Relaxed point defects in ZnAl4P2Se4 (C222)

Each is one defect in a periodic cell, named by the atoms that it adds and removes. Nearby atoms may have rearranged, and its site needn't be the most stable one. Unless it was free, the lattice is the bulk crystal's, which may come from another functional.

Zn in place of one Se atom (Al20P10Se19Zn6, charge +1, atomic moments summing to 0.4 μB), relaxed in r2SCAN:
55
Lattice="2.7334 -8.3785 5.4698 -2.7334 -8.3785 -5.4698 10.9336 0 -5.4698" pbc="T T T"
Al 8.198 -11.201 -8.186
Al 8.197 -5.638 -8.092
Se 4.181 -9.752 -6.909
Se 9.633 -9.743 -6.902
P 6.841 -12.571 -6.83
Se 6.695 -7.035 -6.847
P 9.553 -4.14 -6.827
Al 5.465 -11.203 -5.468
Zn 2.728 -8.363 -5.507
Al 8.148 -2.817 -5.455
Al 8.202 -13.927 -5.443
Zn 8.179 -8.377 -5.426
Al 5.43 -5.546 -5.448
Al 10.886 -5.499 -5.447
P 4.078 -12.56 -4.114
P 9.63 -12.629 -4.08
P 6.811 -4.188 -4.084
Se 6.908 -15.381 -4.048
Se 6.78 -9.795 -4.011
Se 1.244 -9.71 -4.044
Se 4.135 -6.995 -4.021
Se 9.648 -6.985 -4.023
Se 9.448 -1.361 -3.975
Zn -0.676 -6.993 -3.456
Al 5.48 -13.919 -2.77
Al 2.735 -5.494 -2.783
Al 2.711 -11.205 -2.737
Al 8.245 -11.232 -2.742
Al 8.198 -5.548 -2.731
Al 5.459 -2.792 -2.742
Se 4.054 -15.415 -1.547
Se 4.155 -9.725 -1.5
Se 6.742 -6.989 -1.47
Se 1.192 -6.929 -1.53
Se 1.46 -1.373 -1.506
P 1.381 -12.613 -1.36
P 6.84 -12.56 -1.388
Se 9.646 -9.746 -1.446
Se 12.261 -6.964 -1.424
P 4.091 -4.165 -1.384
Zn 13.406 -8.701 -0.251
Al 5.481 -11.159 -0.055
Zn 2.694 -8.418 -0.063
Al 2.842 -13.996 -0.045
Al 0.01 -11.237 -0.004
Zn 8.188 -8.356 -0.032
Al 5.461 -5.545 -0.032
Al 2.721 -2.82 -0.011
P 4.116 -12.521 1.316
Se 1.268 -9.738 1.408
Se 6.76 -9.738 1.412
Se 4.123 -7.003 1.355
P 1.365 -4.169 1.377
Al 2.711 -11.206 2.675
Al 2.76 -5.555 2.701

Zn in place of one Se atom (Al20P10Se19Zn6, charge +3, atomic moments summing to 0.3 μB), loosely relaxed in r2SCAN:
55
Lattice="2.7334 -8.3785 5.4698 -2.7334 -8.3785 -5.4698 10.9336 0 -5.4698" pbc="T T T"
Al 8.11 -11.227 -8.272
Al 8.092 -5.422 -8.113
Se 4.174 -9.722 -6.963
Se 6.72 -6.991 -6.968
Se 9.496 -9.762 -6.835
P 9.559 -4.131 -6.847
Zn 2.821 -8.219 -5.616
Al 8.144 -13.92 -5.469
Al 5.439 -11.16 -5.498
Al 5.44 -5.507 -5.509
Al 8.114 -2.793 -5.483
Zn 8.068 -8.231 -5.375
Al 10.83 -5.499 -5.427
Se 1.363 -9.76 -4.194
P 4.079 -12.544 -4.141
P 9.54 -12.547 -4.131
Se 4.2 -6.995 -4.053
P 6.799 -4.176 -4.116
Se 6.889 -15.378 -4.043
Se 6.711 -9.728 -4.034
Se 9.626 -6.984 -4.006
Se 9.419 -1.334 -4.013
Al 5.457 -13.906 -2.794
Al 8.175 -11.152 -2.752
Al 2.792 -5.496 -2.842
Al 5.445 -2.776 -2.774
Al 2.779 -11.211 -2.725
Zn 0.093 -8.477 -2.652
Al 8.149 -5.533 -2.729
Se 3.969 -15.363 -1.503
Se 4.175 -9.713 -1.491
Se 9.622 -9.717 -1.469
Se 6.717 -6.991 -1.473
Se 1.459 -1.339 -1.529
P 1.329 -12.534 -1.405
P 6.81 -12.543 -1.415
Se 1.348 -6.903 -1.393
Se 12.232 -6.939 -1.434
P 4.089 -4.166 -1.408
P 9.533 -4.171 -1.381
Zn 13.372 -8.696 -0.299
Al 2.816 -13.817 -0.117
Al 2.652 -2.858 -0.094
Al 0.027 -11.211 0.034
Al 5.486 -11.156 -0.046
Zn 8.17 -8.347 -0.03
Al 5.456 -5.54 -0.039
Zn 2.805 -8.451 0.051
P 4.099 -12.533 1.335
Se 1.259 -9.714 1.435
Se 6.733 -9.719 1.418
Se 4.168 -6.971 1.42
P 1.341 -4.162 1.352
Al 2.716 -11.182 2.678
Al 2.726 -5.549 2.691

Zn in place of one Se atom (Al20P10Se19Zn6, charge -1, atomic moments summing to 0.5 μB), loosely relaxed in r2SCAN:
55
Lattice="2.7334 -8.3785 5.4698 -2.7334 -8.3785 -5.4698 10.9336 0 -5.4698" pbc="T T T"
Al 8.191 -11.194 -8.204
Al 8.166 -5.713 -8.101
Se 4.177 -9.769 -6.899
Se 9.638 -9.778 -6.885
P 6.86 -12.585 -6.836
Se 6.626 -7.029 -6.773
P 9.509 -4.173 -6.821
Al 8.282 -13.917 -5.474
Al 5.486 -11.212 -5.478
Zn 2.715 -8.358 -5.506
Al 10.885 -5.507 -5.465
Zn -2.623 -8.455 -5.373
Zn 8.177 -8.384 -5.45
Al 5.4 -5.537 -5.406
Al 8.186 -2.82 -5.444
Se 6.985 -15.352 -4.062
P 4.106 -12.561 -4.119
P 9.613 -12.595 -4.051
Se 1.261 -9.737 -4.066
P 6.805 -4.181 -4.07
Se 6.761 -9.78 -4.009
Zn -1.237 -6.967 -4.001
Se 4.093 -6.984 -3.991
Se 9.643 -6.993 -4.019
Se 9.463 -1.391 -3.995
Al 5.541 -13.906 -2.787
Al 2.718 -11.193 -2.759
Al 2.663 -5.509 -2.759
Al 8.246 -11.205 -2.738
Al 8.204 -5.545 -2.734
Al 5.449 -2.802 -2.727
Se 4.139 -15.398 -1.606
Se 4.15 -9.716 -1.485
Se 1.168 -6.954 -1.509
Se 1.413 -1.451 -1.497
P 1.416 -12.59 -1.391
P 6.845 -12.53 -1.371
Se 9.66 -9.739 -1.434
Se 6.769 -6.986 -1.441
Se 12.338 -6.997 -1.385
P 4.082 -4.189 -1.385
Al 2.841 -14.06 -0.06
Zn 2.655 -8.368 -0.078
Al 0.029 -11.261 0.005
Al 5.466 -11.148 -0.028
Zn 8.247 -8.34 0.002
Al 5.459 -5.544 -0.017
Al 2.708 -2.831 -0.022
P 4.114 -12.529 1.292
Se 1.274 -9.748 1.412
Se 6.788 -9.725 1.413
Se 4.133 -7.004 1.368
P 1.364 -4.187 1.383
Al 2.687 -11.256 2.683
Al 2.764 -5.551 2.73

Zn in place of one P atom (Al20P9Se20Zn6, charge +1), relaxed in r2SCAN:
55
Lattice="2.7334 -8.3785 5.4698 -2.7334 -8.3785 -5.4698 10.9336 0 -5.4698" pbc="T T T"
Zn 8.185 -8.349 -10.896
Al 8.209 -11.25 -8.202
Al 7.849 -5.513 -8.175
Se 6.539 -7.105 -6.975
Se 4.14 -9.774 -6.946
Se 9.654 -9.775 -6.905
Zn 9.511 -4.491 -6.556
Zn 8.128 -8.406 -5.607
Al 7.815 -2.844 -5.588
Al 8.118 -13.965 -5.508
Al 5.419 -11.204 -5.489
Zn 2.751 -8.383 -5.465
Al 5.357 -5.615 -5.486
Al 10.953 -11.222 -5.401
Se 9.495 -6.497 -4.572
Se 9.492 -1.659 -4.278
P 9.415 -12.519 -4.161
Se 6.849 -15.41 -4.053
P 4.088 -12.572 -4.085
Se 6.688 -9.694 -4.087
P 6.639 -4.187 -4.106
Se 1.37 -9.719 -3.952
Se 4.218 -7.085 -4.003
P 1.44 -4.271 -4.003
Se -1.408 -6.895 -3.868
Al 8.063 -11.17 -2.789
Al 8.142 -5.445 -2.807
Al 5.417 -13.968 -2.725
Al 2.761 -11.219 -2.674
Al 2.828 -5.649 -2.701
Al 5.359 -2.788 -2.719
Al 0.184 -3 -2.48
Se 9.512 -9.671 -1.566
Se 6.762 -6.958 -1.509
Se 3.993 -15.386 -1.369
P 6.789 -12.588 -1.388
Se 4.216 -9.801 -1.381
Se 1.454 -7.16 -1.404
Se 12.21 -7.015 -1.448
P 9.528 -4.185 -1.401
P 1.418 -12.577 -1.269
P 4.085 -4.193 -1.323
Se 1.524 -1.346 -1.343
Al 5.465 -11.26 0.047
Zn 8.109 -8.36 -0.012
Al 5.477 -5.558 0.005
Al 0.572 -5.475 -0.043
Al 2.739 -13.941 0.123
Al 2.832 -2.769 0.092
Zn 2.815 -8.538 0.172
Se 6.688 -9.73 1.446
Se 4.242 -7.024 1.488
P 1.574 -4.145 1.526
Se 1.379 -9.946 1.636
Al 2.85 -5.602 2.843

Zn in place of one P atom (Al20P9Se20Zn6, charge +3), relaxed in r2SCAN:
55
Lattice="2.7334 -8.3785 5.4698 -2.7334 -8.3785 -5.4698 10.9336 0 -5.4698" pbc="T T T"
Al 8.089 -5.639 -8.39
Al 8.199 -11.204 -8.2
Se 9.682 -9.746 -6.959
Se 4.212 -9.722 -6.913
P 6.843 -12.537 -6.807
Se 6.802 -6.971 -6.829
Zn 8.518 -5.351 -5.783
Al 8.187 -13.937 -5.461
Zn 8.199 -8.623 -5.456
Zn 2.718 -8.374 -5.488
Al 5.442 -11.197 -5.446
Al 5.335 -5.548 -5.417
Al 8.111 -2.757 -5.388
P 4.1 -12.577 -4.093
P 9.56 -12.511 -4.121
Se 9.578 -6.961 -4.069
P 1.385 -4.215 -4.132
P 6.821 -4.245 -4.071
Se 9.511 -1.397 -4.06
Se 6.956 -15.39 -3.993
Se 6.718 -9.754 -3.966
Se 1.295 -9.738 -4.032
Se -1.283 -7.008 -4.026
Se 4.156 -7.032 -3.993
Al 2.737 -11.194 -2.755
Al 5.453 -13.96 -2.748
Al 8.185 -11.204 -2.708
Al 2.757 -5.54 -2.724
Al 5.467 -2.754 -2.704
Al 8.172 -5.544 -2.589
Se 4.008 -15.394 -1.455
Se 9.68 -9.771 -1.46
Se 1.238 -6.993 -1.505
Se 12.184 -6.978 -1.476
P 1.373 -12.565 -1.391
P 6.816 -12.582 -1.384
Se 4.163 -9.749 -1.446
Se 6.756 -7.04 -1.417
P 4.142 -4.194 -1.385
Se 1.457 -1.348 -1.397
Al 2.725 -13.936 -0.047
Al 0.03 -11.204 -0.041
Al 5.489 -11.183 -0.036
Zn 8.243 -8.363 0.03
Zn 2.744 -8.331 -0.049
Zn 13.611 -8.328 -0.041
Al 5.477 -5.565 0.018
Al 2.806 -2.823 -0.009
Al 0.19 -5.631 0.101
Se 6.778 -9.754 1.426
Se 1.254 -9.696 1.439
Se 4.162 -7.011 1.432
P 1.4 -4.142 1.374
Al 3.057 -10.849 2.382
Al 2.748 -5.565 2.73

Zn in place of one P atom (Al20P9Se20Zn6, charge -1), loosely relaxed in r2SCAN:
55
Lattice="2.7334 -8.3785 5.4698 -2.7334 -8.3785 -5.4698 10.9336 0 -5.4698" pbc="T T T"
Al 8.125 -5.689 -8.27
Al 8.215 -11.135 -8.188
Se 6.555 -7.107 -6.981
Se 4.121 -9.787 -6.896
Se 9.698 -9.77 -6.827
Zn 9.197 -4.512 -6.536
Zn 8.133 -8.354 -5.576
Al 8.134 -13.949 -5.537
Al 5.458 -11.195 -5.461
Al 5.483 -5.545 -5.491
Al 10.944 -11.279 -5.367
Zn 2.773 -8.355 -5.442
Al 8.17 -2.697 -5.424
Se 9.47 -6.433 -4.597
Se 6.834 -15.388 -4.094
P 4.095 -12.567 -4.08
P 9.481 -12.647 -4.131
Se -1.33 -7.111 -4.115
P 6.692 -4.055 -4.091
Se 1.36 -9.729 -3.976
Se 6.777 -9.748 -4.035
Se 4.26 -7.031 -4.021
P 1.381 -4.321 -4.015
Se 9.491 -1.266 -3.933
Al 8.138 -5.382 -2.828
Al 5.462 -13.951 -2.732
Al 2.741 -11.224 -2.682
Al 8.205 -11.22 -2.733
Al 2.796 -5.669 -2.708
Al 5.339 -2.793 -2.698
Al 0.017 -3.276 -2.334
Se 9.564 -9.67 -1.473
Se 12.158 -7.015 -1.528
Se 6.762 -6.909 -1.509
Se 4.043 -15.409 -1.432
P 6.816 -12.577 -1.369
Se 4.184 -9.815 -1.36
Se 1.443 -7.144 -1.359
P 9.547 -4.147 -1.407
Se 1.409 -1.476 -1.42
P 1.394 -12.602 -1.311
P 4.044 -4.192 -1.319
Al 0.436 -5.276 -0.266
Zn 13.614 -8.426 -0.073
Al 2.745 -13.998 0.043
Zn 8.092 -8.382 -0.045
Al 5.459 -5.542 0.001
Al 5.437 -11.292 0.071
Al 2.769 -2.77 0.079
Zn 2.755 -8.572 0.214
Se 6.657 -9.731 1.448
Se 4.209 -7.006 1.483
P 1.473 -4.119 1.483
Se 1.372 -10.048 1.665
Al 2.771 -5.572 2.784

Zn in place of one P atom (Al20P9Se20Zn6, charge -3), relaxed in r2SCAN:
55
Lattice="2.7334 -8.3785 5.4698 -2.7334 -8.3785 -5.4698 10.9336 0 -5.4698" pbc="T T T"
Al 8.173 -11.2 -8.213
Al 8.233 -5.543 -8.114
Se 4.103 -9.801 -6.881
Se 9.613 -9.797 -6.863
Se 6.652 -7.099 -6.907
Zn 9.544 -4.201 -6.825
Al 8.171 -13.919 -5.511
Al 5.454 -11.232 -5.476
Zn 8.187 -8.324 -5.457
Al 5.505 -5.571 -5.471
Al 10.83 -5.534 -5.497
Al 8.26 -2.869 -5.501
Al 10.946 -11.22 -5.421
Zn 2.716 -8.374 -5.427
Se 6.868 -15.38 -4.072
P 4.086 -12.579 -4.082
P 9.547 -12.63 -4.136
Se 6.766 -9.812 -4.05
Se -1.308 -7.043 -4.064
P 6.769 -4.16 -4.068
Se 1.296 -9.796 -4.004
Se 4.151 -6.974 -4.015
Se 9.614 -7.085 -3.914
Se 9.476 -1.315 -3.935
Al 8.263 -11.226 -2.756
Al 8.146 -5.568 -2.787
Al 5.484 -13.941 -2.734
Al 2.738 -11.216 -2.7
Al 2.667 -5.564 -2.704
Al 5.39 -2.873 -2.706
Se 4.044 -15.358 -1.423
P 6.885 -12.594 -1.404
Se 4.23 -9.802 -1.444
Se 9.565 -9.727 -1.407
Se 1.331 -7.056 -1.409
Se 6.681 -6.958 -1.428
Se 12.233 -7.012 -1.424
P 9.509 -4.211 -1.408
Se 1.515 -1.334 -1.438
P 1.393 -12.582 -1.333
P 4.022 -4.192 -1.32
Al 5.509 -11.278 -0.017
Zn 2.758 -8.406 -0.027
Zn 8.128 -8.378 -0.037
Al 5.41 -5.538 0.027
Al 2.637 -2.841 0.043
Zn 0.02 -0.079 0.023
Al 2.735 -13.938 0.07
P 4.133 -12.552 1.362
Se 6.73 -9.779 1.434
Se 1.337 -9.738 1.39
P 1.357 -4.235 1.443
Se 4.176 -7.001 1.474
Al 2.687 -11.266 2.83
Al 2.739 -5.548 2.783

Zn in place of one P atom (Al20P9Se20Zn6, charge +2, atomic moments summing to 0.4 μB), loosely relaxed in r2SCAN:
55
Lattice="2.7334 -8.3785 5.4698 -2.7334 -8.3785 -5.4698 10.9336 0 -5.4698" pbc="T T T"
Al 8.294 -5.62 -8.421
Al 8.166 -11.197 -8.203
Se 9.663 -9.753 -6.954
Se 4.192 -9.723 -6.878
P 6.84 -12.541 -6.792
Se 6.884 -6.845 -6.827
Zn 8.669 -5.145 -5.942
Al 8.201 -13.937 -5.452
Zn 8.203 -8.531 -5.468
Zn 2.736 -8.37 -5.453
Al 5.453 -11.191 -5.434
Al 5.39 -5.494 -5.395
Al 8.071 -2.767 -5.321
P 1.389 -4.274 -4.152
P 4.107 -12.579 -4.085
P 9.606 -12.547 -4.102
Se -1.245 -7.098 -4.135
Se 9.552 -6.842 -4.142
Se 6.956 -15.386 -3.991
Se 1.291 -9.75 -4.029
Se 6.764 -9.756 -3.981
Se 4.21 -7.037 -4.008
P 6.721 -4.16 -3.962
Se 9.475 -1.344 -3.999
Al 2.732 -11.207 -2.754
Al 5.479 -13.953 -2.74
Al 8.232 -11.2 -2.705
Al 2.783 -5.584 -2.739
Al 8.137 -5.493 -2.615
Al 5.393 -2.746 -2.633
Se 4.044 -15.421 -1.481
Se 1.315 -7.072 -1.516
Se 12.149 -6.989 -1.496
P 1.36 -12.579 -1.406
P 6.84 -12.567 -1.382
Se 4.172 -9.776 -1.441
Se 9.657 -9.743 -1.418
Se 6.751 -7.019 -1.411
Se 1.38 -1.427 -1.41
P 4.076 -4.203 -1.336
Al 2.734 -13.978 -0.096
Al 0.007 -11.218 -0.05
Zn 13.555 -8.369 -0.065
Al 0.197 -5.598 -0.064
Al 5.493 -11.199 -0.019
Zn 2.773 -8.381 -0.008
Zn 8.212 -8.361 0.044
Al 5.466 -5.561 0.026
Al 2.753 -2.834 0.026
Se 1.255 -9.752 1.444
P 1.35 -4.162 1.364
Se 6.728 -9.739 1.452
Se 4.159 -7.01 1.455
Al 2.949 -11.033 2.452
Al 2.711 -5.569 2.718

Zn in place of one Al atom (Al19P10Se20Zn6, charge -1), relaxed in r2SCAN:
55
Lattice="2.7334 -8.3785 5.4698 -2.7334 -8.3785 -5.4698 10.9336 0 -5.4698" pbc="T T T"
Al 8.217 -11.162 -8.19
Al 8.176 -5.541 -8.219
Se 9.628 -9.717 -6.95
Se 4.179 -9.762 -6.91
Se 6.746 -6.986 -6.9
P 9.569 -4.186 -6.853
Al 8.217 -13.913 -5.455
Al 5.482 -11.214 -5.474
Zn -2.734 -8.377 -5.469
Zn 2.736 -8.386 -5.464
Zn 8.208 -8.41 -5.506
Al 5.458 -5.548 -5.47
Al 10.931 -5.547 -5.471
Al 8.198 -2.83 -5.486
P 4.111 -12.567 -4.099
P 9.554 -12.565 -4.089
P 1.357 -4.187 -4.086
P 6.83 -4.186 -4.096
Se 6.902 -15.38 -4.038
Se 1.308 -9.768 -4.025
Se 6.753 -9.759 -4.033
Se -1.296 -6.987 -4.032
Se 4.171 -6.991 -4.02
Se 9.634 -6.999 -4.04
Se 9.478 -1.387 -4.046
Al 8.196 -11.22 -2.752
Al 5.465 -13.947 -2.735
Al 2.736 -11.221 -2.718
Al 2.721 -5.554 -2.727
Al 8.21 -5.555 -2.743
Al 5.466 -2.818 -2.736
Se 4.031 -15.381 -1.428
P 1.377 -12.566 -1.381
P 6.82 -12.568 -1.371
Se 4.18 -9.756 -1.438
Se 9.626 -9.764 -1.447
Se 1.295 -6.998 -1.432
Se 6.76 -6.993 -1.449
Se 12.229 -6.988 -1.437
P 4.103 -4.186 -1.372
P 9.576 -4.187 -1.384
Se 1.453 -1.386 -1.424
Al 2.714 -13.912 -0.015
Zn 0 -11.225 0.001
Al 5.45 -11.213 0.002
Zn 2.72 -8.405 0.033
Zn 8.197 -8.384 -0.005
Al 5.473 -5.549 0
Al 2.732 -2.83 0.014
Se 6.754 -9.762 1.437
Se 4.185 -6.988 1.431
P 1.361 -4.187 1.382
Se 1.305 -9.717 1.48
Al 2.715 -11.162 2.718
Al 2.756 -5.541 2.747

Al in place of one Se atom (Al21P10Se19Zn5, charge +1), loosely relaxed in r2SCAN:
55
Lattice="2.7334 -8.3785 5.4698 -2.7334 -8.3785 -5.4698 10.9336 0 -5.4698" pbc="T T T"
Al 8.191 -11.186 -8.187
Al 8.235 -5.786 -8.044
Se 4.176 -9.745 -6.901
Se 9.635 -9.75 -6.878
P 6.846 -12.559 -6.827
Se 6.636 -7.057 -6.791
P 9.528 -4.143 -6.833
Al 5.466 -11.192 -5.466
Zn 2.719 -8.324 -5.536
Al 8.139 -2.812 -5.461
Al 8.226 -13.912 -5.447
Zn 8.161 -8.371 -5.406
Al 5.413 -5.531 -5.429
Al 10.858 -5.463 -5.434
Se 6.927 -15.362 -4.066
P 4.063 -12.538 -4.121
Se 1.201 -9.658 -4.05
P 6.806 -4.172 -4.074
P 9.675 -12.688 -4.047
Se 6.802 -9.821 -3.994
Se 4.102 -6.974 -4.011
Se 9.642 -6.969 -4.02
Se 9.438 -1.352 -3.976
Al -0.575 -7.136 -3.397
Al 5.497 -13.899 -2.798
Al 2.728 -5.438 -2.804
Al 8.283 -11.262 -2.743
Al 2.693 -11.207 -2.715
Al 8.193 -5.534 -2.724
Al 5.453 -2.769 -2.746
Se 4.088 -15.42 -1.626
Se 4.154 -9.706 -1.526
Se 9.652 -9.737 -1.454
Se 6.736 -6.981 -1.473
Se 1.186 -6.89 -1.532
Se 1.44 -1.368 -1.527
P 6.841 -12.552 -1.391
Se 12.248 -6.96 -1.45
P 4.082 -4.134 -1.379
P 1.413 -12.652 -1.34
Zn 13.367 -8.714 -0.284
Al 5.488 -11.136 -0.069
Al 2.906 -14.102 -0.02
Al 0.029 -11.288 0.011
Zn 2.706 -8.464 -0.042
Zn 8.204 -8.335 -0.039
Al 5.457 -5.529 -0.044
Al 2.69 -2.799 -0.019
P 4.114 -12.494 1.285
Se 4.106 -6.99 1.327
Se 1.245 -9.74 1.411
Se 6.764 -9.714 1.396
P 1.364 -4.157 1.385
Al 2.693 -11.22 2.664
Al 2.768 -5.548 2.707

Al in place of one Se atom (Al21P10Se19Zn5, charge +3), loosely relaxed in r2SCAN:
55
Lattice="2.7334 -8.3785 5.4698 -2.7334 -8.3785 -5.4698 10.9336 0 -5.4698" pbc="T T T"
Al 8.129 -11.224 -8.246
Al 8.214 -5.6 -8.132
Se 4.142 -9.741 -6.906
Se 9.56 -9.719 -6.879
Se 6.722 -7.019 -6.928
P 6.836 -12.552 -6.81
P 9.561 -4.179 -6.843
Al 5.452 -11.172 -5.467
Zn 2.785 -8.259 -5.543
Al 5.454 -5.529 -5.473
Al 8.129 -2.834 -5.47
Al 8.18 -13.934 -5.437
Zn 8.112 -8.267 -5.367
Al 10.856 -5.505 -5.405
P 9.631 -12.614 -4.102
P 4.044 -12.514 -4.113
Se 1.216 -9.643 -4.083
P 6.816 -4.197 -4.08
Se 6.878 -15.376 -4.027
Se 6.792 -9.785 -4.016
Se 4.195 -7.003 -4.02
Se 9.656 -6.998 -3.98
Se 9.407 -1.363 -3.992
Al -0.424 -7.95 -2.967
Al 5.451 -13.894 -2.788
Al 2.789 -5.511 -2.791
Al 5.445 -2.798 -2.755
Al 8.245 -11.216 -2.724
Al 2.738 -11.148 -2.706
Al 8.191 -5.541 -2.706
Se 3.979 -15.395 -1.514
Se 4.2 -9.716 -1.477
Se 6.741 -6.99 -1.454
Se 1.448 -1.34 -1.51
P 6.83 -12.571 -1.398
P 1.337 -12.542 -1.394
Se 9.656 -9.74 -1.449
Se 1.29 -6.964 -1.42
Se 12.25 -6.971 -1.404
P 4.082 -4.161 -1.36
Al 2.94 -13.75 -0.203
Zn 13.413 -8.671 -0.214
Al 2.651 -2.828 -0.051
Al 0.05 -11.201 0.048
Al 5.514 -11.167 -0.037
Zn 2.781 -8.484 0.036
Zn 8.183 -8.368 -0.028
Al 5.463 -5.547 -0.02
P 4.114 -12.532 1.367
Se 6.741 -9.728 1.434
Se 4.148 -6.998 1.398
P 1.365 -4.18 1.384
Se 1.265 -9.718 1.47
Al 2.707 -11.194 2.714
Al 2.738 -5.583 2.711

Al in place of one Se atom (Al21P10Se19Zn5, charge +5), relaxed in r2SCAN:
55
Lattice="2.7334 -8.3785 5.4698 -2.7334 -8.3785 -5.4698 10.9336 0 -5.4698" pbc="T T T"
Al 8.085 -11.272 -8.331
Al 7.807 -5.199 -7.862
Se 4.146 -9.738 -6.972
Se 6.645 -7.002 -6.95
P 6.816 -12.542 -6.846
Se 9.487 -9.808 -6.785
P 9.544 -4.116 -6.821
Zn 2.895 -8.141 -5.683
Al 8.132 -13.947 -5.482
Al 5.448 -11.147 -5.517
Al 5.405 -5.485 -5.469
Al 10.746 -5.517 -5.378
Al 8.088 -2.757 -5.441
Zn 8.013 -8.142 -5.308
P 4.084 -12.543 -4.181
Se 1.376 -9.764 -4.236
Se 6.906 -15.403 -4.052
P 9.491 -12.524 -4.141
P 6.801 -4.178 -4.097
Se 6.705 -9.713 -4.044
Se 4.223 -7.023 -4.032
Se 9.415 -1.311 -3.99
Se 9.626 -7.019 -3.945
Al 5.496 -13.898 -2.858
Al 2.83 -5.492 -2.885
Al 5.418 -2.78 -2.791
Al 2.835 -11.209 -2.745
Al 8.153 -11.107 -2.735
Al 8.144 -5.531 -2.701
Al 0.31 -8.757 -2.425
Se 3.992 -15.393 -1.594
Se 1.44 -1.341 -1.558
Se 4.199 -9.696 -1.505
Se 9.637 -9.698 -1.472
Se 6.717 -7.011 -1.479
P 1.331 -12.512 -1.447
P 6.802 -12.543 -1.421
Se 1.326 -6.918 -1.401
Se 12.236 -6.937 -1.445
P 4.077 -4.176 -1.401
Al 3.09 -13.605 -0.412
Zn 13.298 -8.755 -0.36
Al 5.461 -5.561 -0.058
Al 2.579 -2.9 -0.144
Al 5.514 -11.132 -0.045
Zn 8.168 -8.353 -0.034
Al 0.092 -11.253 0.113
Zn 2.855 -8.501 0.095
P 4.101 -12.53 1.338
P 1.338 -4.212 1.333
Se 6.718 -9.697 1.425
Se 4.183 -6.994 1.41
Se 1.245 -9.685 1.471
Al 2.691 -11.181 2.667
Al 2.738 -5.588 2.674

Al in place of one Se atom (Al21P10Se19Zn5, charge -1), loosely relaxed in r2SCAN:
55
Lattice="2.7334 -8.3785 5.4698 -2.7334 -8.3785 -5.4698 10.9336 0 -5.4698" pbc="T T T"
Al 8.172 -11.207 -8.196
Al 8.25 -5.632 -8.077
Se 4.168 -9.78 -6.887
Se 9.623 -9.772 -6.885
P 6.869 -12.608 -6.812
Se 6.663 -6.989 -6.802
P 9.525 -4.107 -6.781
Al 8.306 -13.947 -5.456
Al 5.484 -11.228 -5.468
Zn 2.704 -8.363 -5.504
Zn 8.163 -8.367 -5.454
Al 10.873 -5.494 -5.458
Al 5.402 -5.537 -5.417
Al 8.153 -2.802 -5.422
Zn -2.477 -8.595 -5.205
P 4.099 -12.572 -4.105
Se 1.268 -9.762 -4.062
P 6.795 -4.192 -4.063
Se 6.975 -15.356 -4.038
P 9.624 -12.595 -4.04
Se 6.765 -9.787 -4.013
Se 4.093 -6.984 -4
Se 9.644 -6.99 -4.013
Se 9.42 -1.42 -3.959
Al -1.125 -7.15 -3.864
Al 5.518 -13.922 -2.765
Al 2.67 -5.489 -2.778
Al 2.724 -11.205 -2.739
Al 8.249 -11.206 -2.732
Al 8.201 -5.548 -2.72
Al 5.443 -2.81 -2.722
Se 4.094 -15.387 -1.561
Se 1.122 -6.94 -1.564
Se 4.148 -9.705 -1.483
Se 1.433 -1.46 -1.51
P 1.411 -12.597 -1.372
P 6.837 -12.529 -1.375
Se 9.653 -9.725 -1.435
Se 6.761 -6.999 -1.444
P 4.082 -4.201 -1.372
Se 12.413 -7.041 -1.282
Zn 2.637 -8.366 -0.085
Al 2.842 -14.007 0.016
Al 0.019 -11.259 0.004
Al 5.488 -11.122 -0.027
Zn 8.246 -8.331 0.007
Al 5.461 -5.555 -0.013
Al 2.693 -2.847 -0.021
P 4.133 -12.481 1.298
Se 1.265 -9.742 1.405
Se 6.795 -9.707 1.428
Se 4.107 -6.999 1.359
P 1.364 -4.204 1.403
Al 2.698 -11.228 2.691
Al 2.745 -5.579 2.774

Al in place of one Se atom (Al21P10Se19Zn5, charge -3), loosely relaxed in r2SCAN:
55
Lattice="2.7334 -8.3785 5.4698 -2.7334 -8.3785 -5.4698 10.9336 0 -5.4698" pbc="T T T"
Al 8.516 -5.807 -8.511
Al 8.142 -11.133 -8.263
P 6.823 -12.53 -6.858
Se 9.621 -9.789 -6.864
Se 4.141 -9.746 -6.899
Se 6.726 -6.955 -6.907
P 9.512 -4.214 -6.876
Al 8.243 -13.884 -5.51
Al 10.94 -11.286 -5.452
Al 5.454 -11.184 -5.477
Zn 2.651 -8.303 -5.516
Zn 8.127 -8.32 -5.518
Al 5.453 -5.571 -5.481
Al 10.865 -5.488 -5.469
Al 8.236 -2.839 -5.466
Se 6.939 -15.345 -4.082
P 4.115 -12.568 -4.103
P 9.595 -12.624 -4.064
Se 1.321 -9.806 -4.055
P 6.794 -4.178 -4.098
Se 9.483 -1.358 -4.093
Se 6.766 -9.771 -4.031
Se 4.124 -6.995 -4.023
Se 9.606 -6.986 -4.025
Al -0.71 -7.595 -3.453
Al 8.23 -11.245 -2.757
Al 2.678 -5.522 -2.78
Al 5.469 -13.967 -2.733
Al 2.714 -11.264 -2.707
Al 8.184 -5.52 -2.745
Al 5.446 -2.806 -2.734
Se 4.011 -15.335 -1.476
Se 12.217 -6.963 -1.476
P 1.378 -12.615 -1.356
P 6.826 -12.564 -1.382
Se 4.164 -9.771 -1.442
Se 9.631 -9.771 -1.448
Se 6.76 -6.969 -1.43
P 4.073 -4.182 -1.385
Se 1.377 -1.383 -1.448
Se 1.356 -6.958 -1.32
Al 2.666 -2.791 -0.058
Al 5.436 -11.241 0.018
Zn 8.229 -8.381 -0.002
Al 5.445 -5.524 0.003
Zn 2.77 -8.415 0.07
Zn 0.325 -16.164 0.27
Al 2.411 -14.19 0.307
P 4.051 -12.591 1.325
Se 1.288 -9.789 1.439
Se 6.757 -9.748 1.419
P 1.337 -4.149 1.362
Se 4.187 -6.96 1.464
Al 2.705 -5.501 2.74
Al 2.749 -11.25 2.757
